Relaxed crystal structures

HgAl4As4S (R3m), relaxed in r2SCAN:
{"group": "R3m", "cell": {"a": 4.033, "c": 49.744}, "sites": [["Hg", "3a", 0, 0, 0], ["Al", "3a", 0, 0, 0.1984], ["Al", "3a", 0, 0, 0.4001], ["Al", "3a", 0, 0, 0.5972], ["Al", "3a", 0, 0, 0.7993], ["As", "3a", 0, 0, 0.0511], ["As", "3a", 0, 0, 0.2478], ["As", "3a", 0, 0, 0.4496], ["As", "3a", 0, 0, 0.8487], ["S", "3a", 0, 0, 0.6426]]}

ZnAl4As4S (R3m), relaxed in r2SCAN:
{"group": "R3m", "cell": {"a": 3.987, "c": 48.567}, "sites": [["Zn", "3a", 0, 0, 0], ["Al", "3a", 0, 0, 0.1995], ["Al", "3a", 0, 0, 0.3975], ["Al", "3a", 0, 0, 0.6006], ["Al", "3a", 0, 0, 0.7984], ["As", "3a", 0, 0, 0.1486], ["As", "3a", 0, 0, 0.5497], ["As", "3a", 0, 0, 0.7475], ["As", "3a", 0, 0, 0.9506], ["S", "3a", 0, 0, 0.3505]]}
